Relaxed structures from a DFT study of one Re atom on free-standing monolayer h-BN with a six-atom hole (one ring) whose 6 rim atoms each carry one H

They can include metastable forms and reference structures, such as a clean host or a free molecule. Learned potentials proposed many of the starting structures, and made any amorphous part.

A slab (B33H6N33Re, net moment 1 μB), relaxed in r2SCAN+rVV10:
73
Lattice="14.9964 0 0 -7.4982 12.9873 0 0 0 14" pbc="T T F"
H 0.004 2.032 6.031
H 13.535 0.855 6.065
H 5.766 11.994 6.132
N -0.006 2.992 6.341
N 4.92 11.517 6.399
N 11.237 0.733 6.542
N 12.493 2.914 6.508
B 1.247 3.648 6.509
B -1.271 3.653 6.463
B 3.716 12.283 6.509
N 8.739 0.74 6.611
B 2.521 1.486 6.628
B 7.494 1.462 6.638
B 9.996 1.458 6.581
B 12.51 1.454 6.648
N 2.497 2.91 6.562
N 4.994 2.908 6.642
N 7.493 2.905 6.637
N 9.993 2.904 6.6
B 3.75 3.633 6.619
B 6.247 3.626 6.645
B 8.746 3.623 6.626
B 11.244 3.625 6.563
N -1.262 5.088 6.577
N 1.245 5.081 6.63
N 3.743 5.072 6.649
N 6.243 5.068 6.65
N 8.741 5.067 6.637
N 11.239 5.072 6.594
B -2.512 5.799 6.618
B -0.01 5.801 6.627
B 9.991 5.789 6.633
B 6.239 7.944 6.644
N 6.24 9.39 6.604
B 4.976 10.105 6.554
N 2.475 11.558 6.611
B 1.234 12.285 6.639
N 6.242 0.743 6.666
N 3.739 0.75 6.68
H 1.469 0.893 6.65
B 4.998 1.466 6.661
B 2.493 5.796 6.668
B 4.994 5.789 6.658
B 7.493 5.785 6.651
N -2.51 7.239 6.675
N -0.01 7.239 6.683
N 2.489 7.234 6.7
N 4.99 7.23 6.663
N 7.489 7.229 6.658
N 9.988 7.232 6.669
B 8.739 7.947 6.676
B -3.759 7.955 6.689
B -1.261 7.959 6.692
B 1.238 7.958 6.698
B 3.738 7.951 6.683
N -3.757 9.394 6.719
N -1.261 9.4 6.713
N 1.236 9.398 6.696
N 3.732 9.389 6.659
N 8.731 9.394 6.702
B -5.004 10.117 6.729
B -2.509 10.121 6.72
B -0.012 10.121 6.7
B 2.483 10.118 6.654
B 7.484 10.081 6.668
H 7.473 11.287 6.702
N -2.504 11.565 6.716
N -0.013 11.563 6.685
B -3.753 12.284 6.72
B -1.258 12.286 6.69
N -4.956 11.534 6.751
H -5.827 12.036 6.76
Re 14.088 0.622 7.969

A slab (B33H6N33Re, net moment 1 μB), relaxed in r2SCAN+rVV10:
73
Lattice="14.9964 0 0 -7.4982 12.9873 0 0 0 14" pbc="T T F"
H 7.309 12.648 5.897
H 13.571 0.993 6.484
N -4.954 11.507 7.324
H -5.827 12.009 7.253
N 11.221 0.708 7.392
B 9.983 1.433 7.439
B 12.524 1.351 7.409
B -5.005 10.098 7.432
N -2.507 11.538 7.447
B -3.755 12.258 7.402
B 3.714 12.258 7.444
Re 6.592 12.651 7.383
N 3.731 0.724 7.454
N 6.234 0.718 7.463
N 8.729 0.715 7.454
H 1.455 0.852 7.532
B 4.989 1.443 7.478
B 7.485 1.438 7.466
B 2.512 1.458 7.531
N 12.511 2.819 7.542
N 4.989 2.884 7.516
N 7.489 2.882 7.48
N 9.99 2.874 7.47
B 6.242 3.605 7.507
B 8.743 3.599 7.483
B 11.256 3.566 7.514
N 6.24 5.049 7.529
N 8.739 5.044 7.502
N 11.242 5.023 7.522
B -2.512 5.759 7.53
B 7.49 5.768 7.521
B 9.992 5.756 7.504
N -2.515 7.203 7.51
N -0.015 7.208 7.545
N 7.485 7.216 7.536
N 9.981 7.208 7.492
B -3.762 7.926 7.492
B -1.265 7.927 7.513
B 1.234 7.931 7.541
B 8.732 7.936 7.503
N -3.762 9.366 7.468
N -1.265 9.37 7.487
N 1.232 9.372 7.516
N 8.716 9.397 7.505
B -2.514 10.093 7.462
B -0.018 10.094 7.491
B 2.479 10.096 7.515
N -0.019 11.537 7.473
N 2.471 11.535 7.475
N 4.974 11.557 7.5
B -1.263 12.26 7.462
B 1.227 12.26 7.464
N 2.493 2.879 7.61
B -1.264 3.597 7.636
B 3.744 3.608 7.564
N -1.266 5.043 7.57
N 3.741 5.05 7.569
N 1.244 5.056 7.6
B -0.015 5.765 7.578
B 2.49 5.774 7.574
B 4.99 5.77 7.55
N 2.489 7.216 7.558
N 4.987 7.215 7.558
B 3.736 7.938 7.56
B 6.234 7.933 7.565
N 3.736 9.382 7.555
N 6.23 9.383 7.619
B 4.978 10.117 7.57
B 7.464 10.083 7.643
B 1.241 3.615 7.674
N -0.007 2.96 7.794
H -0.03 1.956 7.896
H 7.585 11.277 8.103

A slab (B33H6N33Re, net moment 1 μB), relaxed in r2SCAN+rVV10:
73
Lattice="14.9964 0 0 -7.4982 12.9873 0 0 0 14" pbc="T T F"
H 0.186 0.342 5.898
H 13.414 0.754 6.484
H -5.823 12.04 7.284
Re -0.172 0.966 7.381
B 12.585 1.478 7.412
N 12.49 2.929 7.394
B 11.243 3.637 7.444
B -1.266 3.655 7.443
B -5.001 10.122 7.425
N -4.951 11.536 7.352
B -3.756 12.285 7.45
N 3.712 0.753 7.515
N 6.241 0.751 7.502
N 8.764 0.752 7.53
N 11.307 0.756 7.548
B 4.985 1.47 7.512
B 7.504 1.468 7.512
B 10.032 1.469 7.521
N -0.03 2.914 7.496
N 4.986 2.909 7.54
N 7.493 2.91 7.509
N 9.999 2.911 7.476
B 6.243 3.629 7.527
B 8.746 3.628 7.491
N -1.262 5.093 7.476
N 6.239 5.071 7.535
N 8.74 5.073 7.489
N 11.238 5.083 7.461
B -2.512 5.807 7.47
B -0.012 5.806 7.515
B 7.491 5.791 7.517
B 9.989 5.798 7.477
N -2.508 7.247 7.483
N -0.008 7.246 7.519
N 7.489 7.236 7.529
N 9.987 7.242 7.478
B -3.757 7.963 7.476
B -1.258 7.968 7.499
B 1.241 7.966 7.544
B 8.738 7.957 7.495
N -3.753 9.402 7.466
N -1.255 9.41 7.498
N 8.731 9.406 7.475
B -2.505 10.13 7.478
B -0.005 10.132 7.522
B 7.486 10.095 7.549
N -2.501 11.575 7.484
N -0.003 11.576 7.519
B -1.253 12.294 7.503
B 1.249 12.296 7.538
B 2.492 1.494 7.646
N 2.481 2.913 7.617
B 1.22 3.63 7.567
B 3.739 3.634 7.566
N 1.235 5.074 7.552
N 3.738 5.073 7.558
B 2.486 5.794 7.559
B 4.99 5.793 7.554
N 2.488 7.236 7.559
N 4.99 7.235 7.575
B 3.737 7.956 7.578
B 6.24 7.953 7.575
N 1.242 9.408 7.55
N 3.736 9.395 7.606
N 6.245 9.4 7.624
B 2.492 10.13 7.583
H 7.484 11.312 7.552
N 2.492 11.575 7.576
B 3.746 12.296 7.643
B 4.982 10.117 7.684
N 4.925 11.526 7.805
H 5.783 12.047 7.91
H 1.515 0.795 8.102

A slab (B33H6N33Re, net moment 3 μB), relaxed in r2SCAN+rVV10:
73
Lattice="14.9964 0 0 -7.4982 12.9873 0 0 0 14" pbc="T T F"
H 0.429 0.31 5.524
H 5.822 12.047 6.716
N 8.743 0.755 6.839
B 5.003 10.133 6.847
N 4.949 11.548 6.772
N 2.493 11.576 6.84
B 1.246 12.297 6.845
B 3.744 12.29 6.827
N 6.24 0.756 6.907
N 11.246 0.758 6.87
B 7.489 1.475 6.871
B 9.987 1.477 6.851
N 5.013 2.922 6.926
N 7.505 2.919 6.88
N 10.002 2.918 6.876
B 6.257 3.64 6.902
B 8.751 3.64 6.884
B 11.247 3.642 6.911
B 3.775 3.654 6.945
N -1.234 5.065 6.947
N 1.268 5.094 6.949
N 3.769 5.098 6.93
N 6.262 5.086 6.908
N 8.758 5.082 6.908
N 11.257 5.08 6.912
B -2.487 5.796 6.926
B 0.014 5.803 6.936
B 2.521 5.814 6.928
B 5.015 5.813 6.916
B 7.508 5.804 6.919
B 10.006 5.803 6.924
N -2.487 7.237 6.922
N 0.009 7.243 6.908
N 7.511 7.249 6.947
N 2.511 7.253 6.904
N 5.013 7.255 6.908
B -1.24 7.966 6.911
B 1.259 7.969 6.892
B 3.76 7.972 6.895
B 6.262 7.97 6.925
N -1.242 9.408 6.905
N 1.254 9.41 6.865
N 3.754 9.41 6.868
N 6.267 9.417 6.912
B 0.004 10.133 6.875
B 2.503 10.132 6.852
N 0.001 11.576 6.861
B -1.25 12.3 6.901
N 3.722 0.759 7.025
Re 0.385 1.038 7.008
B 2.449 1.479 6.986
B 4.98 1.476 6.951
B 12.449 1.493 7.022
N 0.036 2.912 7.007
N 2.537 2.947 6.969
N 12.501 2.914 6.972
B -1.236 3.624 6.983
B 1.298 3.661 6.976
N 10.009 7.243 6.963
B -3.736 7.963 6.953
B 8.76 7.964 6.995
N -3.735 9.402 6.991
B -2.491 10.134 6.956
B 7.514 10.105 6.999
H 7.526 11.314 6.998
N -2.489 11.576 6.96
N 8.756 9.409 7.077
B -4.977 10.127 7.137
B -3.735 12.303 7.104
N -4.911 11.532 7.327
H 13.445 0.866 7.353
H -5.737 12.03 7.626
H 0.434 0.263 8.476

A slab (B33H6N33Re, net moment 1 μB), relaxed in r2SCAN+rVV10:
73
Lattice="14.9964 0 0 -7.4982 12.9873 0 0 0 14" pbc="T T F"
H 1.517 0.797 5.897
H 5.784 12.045 6.071
N 4.927 11.525 6.185
B 2.496 1.494 6.346
B 4.984 10.116 6.311
B 3.748 12.295 6.35
N 11.309 0.755 6.445
N 2.484 2.913 6.375
B 1.221 3.629 6.424
B 3.741 3.634 6.426
N 1.236 5.072 6.439
N 3.74 5.073 6.435
B 2.488 5.794 6.434
B 4.992 5.792 6.441
N 2.49 7.235 6.437
N 4.992 7.234 6.421
B 3.739 7.955 6.419
B 6.241 7.952 6.423
N 1.244 9.408 6.449
N 3.738 9.394 6.391
N 6.247 9.4 6.374
B 2.495 10.13 6.414
N 2.494 11.574 6.42
N 3.715 0.752 6.477
N 6.243 0.751 6.493
N 8.766 0.751 6.465
B 4.988 1.469 6.482
B 7.506 1.467 6.483
B 10.034 1.468 6.473
N -0.028 2.913 6.495
N 4.988 2.909 6.454
N 7.496 2.909 6.486
N 10.001 2.91 6.518
B 6.245 3.628 6.468
B 8.749 3.628 6.505
B 11.245 3.637 6.549
B -1.265 3.655 6.547
N -1.26 5.092 6.516
N 6.241 5.07 6.461
N 8.742 5.072 6.508
N 11.24 5.082 6.534
B -2.51 5.807 6.525
B -0.01 5.805 6.478
B 7.493 5.79 6.481
B 9.991 5.798 6.521
N -2.506 7.247 6.516
N -0.006 7.246 6.477
N 7.491 7.235 6.47
N 9.989 7.241 6.521
B -3.755 7.963 6.523
B -1.256 7.968 6.5
B 1.243 7.965 6.453
B 8.74 7.956 6.504
N -3.751 9.401 6.534
N -1.253 9.41 6.502
N 8.733 9.405 6.524
B -2.503 10.129 6.522
B -0.003 10.131 6.477
B 7.488 10.094 6.453
H 7.482 11.311 6.456
N -2.498 11.574 6.514
N -0.001 11.575 6.48
B -3.753 12.284 6.543
B -1.25 12.293 6.494
B 1.252 12.295 6.459
Re -0.174 0.965 6.617
B 12.587 1.478 6.58
N 12.491 2.929 6.596
B -4.999 10.122 6.571
N -4.949 11.535 6.638
H -5.821 12.04 6.701
H 13.413 0.755 7.515
H 0.182 0.347 8.103

A slab (B33H6N33Re, net moment 1 μB), relaxed in r2SCAN+rVV10:
73
Lattice="14.9964 0 0 -7.4982 12.9873 0 0 0 14" pbc="T T F"
H 7.104 12.978 5.896
H 7.632 11.24 6.478
H -0.019 1.926 7.299
N -0.018 2.933 7.364
B 1.231 3.597 7.432
B 6.223 7.919 7.443
N 6.213 9.353 7.395
B 4.964 10.064 7.444
B 7.422 10.161 7.412
Re 6.747 12.354 7.381
H 1.458 0.824 7.547
B 2.51 1.437 7.546
N 12.486 2.839 7.522
N 2.484 2.86 7.477
N 4.984 2.869 7.526
N 7.483 2.869 7.533
N 9.982 2.864 7.541
B -1.265 3.593 7.459
B 3.735 3.59 7.495
B 6.234 3.593 7.514
B 8.731 3.593 7.526
B 11.229 3.584 7.516
N -1.277 5.036 7.489
N 1.231 5.037 7.47
N 3.73 5.029 7.479
N 6.231 5.034 7.488
N 8.728 5.036 7.509
N 11.224 5.03 7.505
B -2.524 5.757 7.505
B -0.023 5.754 7.481
B 2.478 5.753 7.478
B 4.979 5.753 7.476
B 7.479 5.762 7.489
B 9.972 5.766 7.513
N -2.527 7.197 7.518
N -0.025 7.196 7.498
N 2.474 7.192 7.482
N 4.974 7.192 7.46
N 7.475 7.205 7.475
N 9.962 7.215 7.528
B -3.777 7.922 7.535
B -1.275 7.918 7.52
B 1.225 7.915 7.497
B 3.723 7.909 7.469
B 8.707 7.955 7.519
N 3.717 9.349 7.476
N -1.272 9.36 7.544
N 1.225 9.358 7.516
N 8.687 9.415 7.545
B -0.023 10.08 7.539
B 2.475 10.076 7.514
N 4.988 11.505 7.497
N 3.732 0.71 7.618
N 6.235 0.705 7.569
N 8.732 0.701 7.556
N 11.231 0.693 7.619
B 4.988 1.428 7.57
B 7.483 1.426 7.55
B 9.978 1.422 7.567
N -3.773 9.359 7.57
B -5.025 10.085 7.637
B -2.523 10.082 7.576
N -2.507 11.526 7.598
N -0.014 11.525 7.553
N 2.486 11.521 7.551
B -1.262 12.246 7.571
B 1.236 12.244 7.556
B 3.743 12.229 7.567
B 12.454 1.413 7.651
B -3.756 12.244 7.676
N -4.948 11.491 7.796
H -5.827 11.973 7.905
H 13.547 0.914 8.104

A slab (B33H6N33Re, net moment 3 μB), relaxed in r2SCAN+rVV10:
73
Lattice="14.9964 0 0 -7.4982 12.9873 0 0 0 14" pbc="T T F"
H 1.556 0.713 5.756
Re 0.217 0.962 6.733
H 7.505 11.305 6.732
B 2.384 1.48 6.801
N 0.012 2.908 6.76
N 2.488 2.931 6.759
B 3.733 3.639 6.81
B 1.249 3.655 6.754
N -1.256 5.067 6.837
N 1.24 5.093 6.776
N 3.737 5.085 6.808
B -0.011 5.803 6.803
B 2.49 5.807 6.792
B 4.985 5.799 6.835
N -0.015 7.244 6.81
N 2.485 7.248 6.802
N 4.986 7.242 6.839
B -1.265 7.964 6.84
B 1.234 7.967 6.811
B 3.734 7.963 6.823
N 1.231 9.409 6.831
N 3.73 9.402 6.839
B 7.491 10.093 6.847
N 3.664 0.754 6.93
N 6.206 0.751 6.906
N 8.727 0.75 6.905
B 4.937 1.467 6.9
B 7.464 1.467 6.901
B 9.979 1.469 6.929
N 4.975 2.91 6.857
N 7.478 2.909 6.894
N 9.985 2.909 6.923
B -1.239 3.622 6.861
B 6.225 3.628 6.868
B 8.728 3.629 6.901
B 11.232 3.634 6.918
N 6.233 5.073 6.856
N 8.733 5.07 6.89
N 11.236 5.072 6.883
B -2.507 5.791 6.86
B 7.482 5.79 6.874
B 9.983 5.792 6.891
N -2.51 7.233 6.854
N 7.485 7.235 6.877
N 9.984 7.233 6.901
B -3.759 7.954 6.885
B 6.236 7.957 6.861
B 8.735 7.951 6.91
N -3.759 9.392 6.914
N -1.266 9.406 6.859
N 6.242 9.406 6.855
N 8.73 9.399 6.943
B -2.516 10.129 6.902
B -0.019 10.131 6.852
B 2.481 10.129 6.852
B 4.978 10.121 6.877
N -2.518 11.573 6.917
N -0.022 11.574 6.87
N 2.476 11.574 6.89
B -1.276 12.295 6.893
B 1.226 12.293 6.888
B 3.729 12.283 6.947
N 11.249 0.753 6.976
N 12.492 2.912 6.958
B -5.003 10.116 7.019
N 4.931 11.535 6.952
H 5.807 12.029 7.031
B -3.773 12.294 7.015
B 12.464 1.499 7.055
N -4.948 11.519 7.19
H 13.47 0.831 7.422
H -5.793 12.036 7.389
H 0.472 0.359 8.244

A slab (B33H6N33Re, net moment 3 μB), relaxed in r2SCAN+rVV10:
73
Lattice="14.9964 0 0 -7.4982 12.9873 0 0 0 14" pbc="T T F"
H 14.399 0.322 5.535
H 1.541 0.887 6.498
B 2.538 1.493 6.881
N 3.741 0.755 7.041
Re -0.388 1.038 7.012
N -0.042 2.911 7.019
N 2.49 2.913 6.98
B 1.231 3.624 7.009
B 5 1.474 7.113
N 4.987 2.915 7.124
B 3.743 3.639 7.085
B -1.302 3.658 7.104
N -1.273 5.091 7.106
N 1.229 5.064 7.064
N 3.733 5.076 7.131
B -2.526 5.811 7.145
B -0.019 5.801 7.089
B 2.482 5.794 7.107
N -0.014 7.241 7.109
N 2.482 7.235 7.138
N -2.516 7.25 7.139
B -1.264 7.967 7.123
B 1.236 7.965 7.13
N -3.76 9.407 7.143
N -1.26 9.408 7.124
B -2.509 10.13 7.124
B -0.01 10.131 7.139
H 7.46 11.301 7.131
N -2.5 11.574 7.106
N -0.006 11.574 7.147
B -3.751 12.288 7.096
B -1.252 12.294 7.131
N 6.245 0.752 7.153
N 8.752 0.753 7.223
B 7.5 1.472 7.194
B 12.548 1.475 7.216
N 7.485 2.915 7.204
N 9.98 2.918 7.231
N 12.458 2.942 7.182
B 6.239 3.636 7.178
B 8.734 3.636 7.219
B 11.219 3.649 7.204
N 6.233 5.078 7.201
N 8.73 5.082 7.217
N 11.223 5.094 7.184
B 4.984 5.798 7.188
B 7.483 5.799 7.219
B 9.977 5.809 7.202
N 4.981 7.238 7.226
N 7.481 7.243 7.237
N 9.979 7.25 7.196
B -3.765 7.969 7.16
B 3.731 7.96 7.196
B 8.73 7.965 7.219
N 1.237 9.406 7.155
N 3.73 9.399 7.239
N 8.726 9.411 7.206
B -5.008 10.13 7.169
B 2.486 10.131 7.214
B 7.476 10.098 7.221
N -4.956 11.548 7.163
N 2.486 11.574 7.239
H -5.827 12.051 7.216
B 1.244 12.297 7.197
N 11.274 0.757 7.301
B 10.013 1.473 7.253
B 6.231 7.958 7.262
N 6.235 9.403 7.313
B 4.974 10.123 7.37
B 3.734 12.3 7.365
N 4.916 11.53 7.552
H 5.751 12.033 7.823
H 14.749 0.25 8.465

A slab (B33H6N33Re, net moment 3 μB), relaxed in r2SCAN+rVV10:
73
Lattice="14.9964 0 0 -7.4982 12.9873 0 0 0 14" pbc="T T F"
H 0.476 0.363 5.755
H 13.474 0.833 6.576
H -5.789 12.038 6.611
N -4.945 11.52 6.811
B 12.467 1.501 6.944
N 11.252 0.754 7.021
N 12.495 2.913 7.044
B -4.999 10.117 6.983
N 4.934 11.536 7.037
H 5.81 12.03 6.957
B -3.769 12.295 6.987
B 3.733 12.285 7.047
N 3.667 0.756 7.072
N 6.21 0.752 7.095
N 8.73 0.751 7.094
B 4.94 1.468 7.102
B 7.468 1.468 7.1
B 9.982 1.471 7.071
N 4.978 2.912 7.145
N 7.482 2.911 7.108
N 9.988 2.911 7.079
B -1.236 3.624 7.143
B 6.229 3.629 7.134
B 8.732 3.63 7.101
B 11.236 3.636 7.084
N 6.236 5.074 7.146
N 8.737 5.072 7.112
N 11.239 5.073 7.121
B -2.504 5.792 7.145
B 7.485 5.792 7.128
B 9.987 5.793 7.113
N 7.488 7.237 7.124
N 9.988 7.234 7.102
B -3.756 7.956 7.119
B 6.24 7.958 7.138
B 8.738 7.953 7.091
N -3.755 9.394 7.089
N -1.263 9.408 7.145
N 6.246 9.407 7.14
N 8.734 9.4 7.057
B -2.513 10.13 7.101
B -0.016 10.132 7.15
B 2.485 10.13 7.145
B 4.981 10.122 7.117
N -2.514 11.574 7.086
N -0.018 11.576 7.131
N 2.479 11.575 7.107
B -1.272 12.296 7.109
B 1.23 12.294 7.111
B 2.387 1.481 7.2
N 0.015 2.91 7.243
N 2.492 2.933 7.243
B 3.736 3.64 7.193
B 1.253 3.657 7.25
N -1.253 5.069 7.168
N 1.243 5.094 7.228
N 3.74 5.086 7.194
B -0.008 5.805 7.202
B 2.494 5.809 7.21
B 4.988 5.8 7.166
N -2.507 7.234 7.151
N -0.012 7.246 7.194
N 2.489 7.249 7.2
N 4.99 7.244 7.16
B -1.261 7.966 7.164
B 1.238 7.969 7.191
B 3.737 7.965 7.176
N 1.235 9.411 7.169
N 3.733 9.403 7.157
B 7.495 10.095 7.15
Re 0.221 0.963 7.267
H 7.508 11.307 7.266
H 1.559 0.713 8.245

A slab (B33H6N33Re, net moment 1 μB), relaxed in r2SCAN+rVV10:
73
Lattice="14.9964 0 0 -7.4982 12.9873 0 0 0 14" pbc="T T F"
H -0.187 0.342 5.901
H 1.577 0.754 6.484
H 5.814 12.042 7.288
Re 0.17 0.966 7.384
B 2.405 1.479 7.421
N 2.5 2.93 7.402
B 3.747 3.638 7.449
B 1.26 3.656 7.449
B 4.994 10.123 7.424
N 4.944 11.536 7.355
N 6.226 0.753 7.535
N 8.748 0.752 7.506
N 11.277 0.753 7.52
B 4.957 1.469 7.527
B 7.486 1.468 7.517
B 10.003 1.47 7.517
N 0.024 2.915 7.5
N 4.991 2.911 7.481
N 7.496 2.91 7.513
N 10.004 2.91 7.544
B 6.243 3.629 7.494
B 8.747 3.629 7.53
N 1.255 5.093 7.482
N 3.752 5.084 7.464
N 6.249 5.074 7.49
N 8.75 5.072 7.537
B 0.005 5.806 7.52
B 2.506 5.808 7.473
B 5.001 5.799 7.477
B 7.499 5.791 7.517
N 0.001 7.247 7.523
N 2.502 7.248 7.484
N 5.003 7.243 7.477
N 7.501 7.237 7.527
B -1.248 7.966 7.548
B 1.251 7.969 7.501
B 3.75 7.964 7.476
B 6.252 7.958 7.492
N 1.248 9.411 7.5
N 3.746 9.402 7.465
N 6.258 9.407 7.47
B -0.002 10.132 7.525
B 2.498 10.13 7.479
B 7.504 10.095 7.543
H 7.508 11.313 7.542
N -0.004 11.576 7.523
N 2.493 11.575 7.486
B -1.257 12.296 7.543
B 1.245 12.294 7.507
B 3.748 12.286 7.454
N 3.683 0.756 7.556
N 12.508 2.913 7.622
B -1.226 3.63 7.572
B 11.25 3.635 7.571
N -1.241 5.073 7.558
N 11.252 5.074 7.563
B -2.492 5.795 7.564
B 10 5.793 7.557
N -2.494 7.236 7.563
N 10 7.235 7.577
B -3.744 7.957 7.581
B 8.75 7.953 7.575
N -3.743 9.395 7.61
N -1.249 9.409 7.554
N 8.744 9.401 7.623
B -2.499 10.131 7.588
N -2.499 11.575 7.582
B 12.496 1.495 7.651
B -4.988 10.117 7.687
B -3.753 12.296 7.65
N -4.932 11.526 7.813
H -5.79 12.047 7.923
H 13.474 0.795 8.099
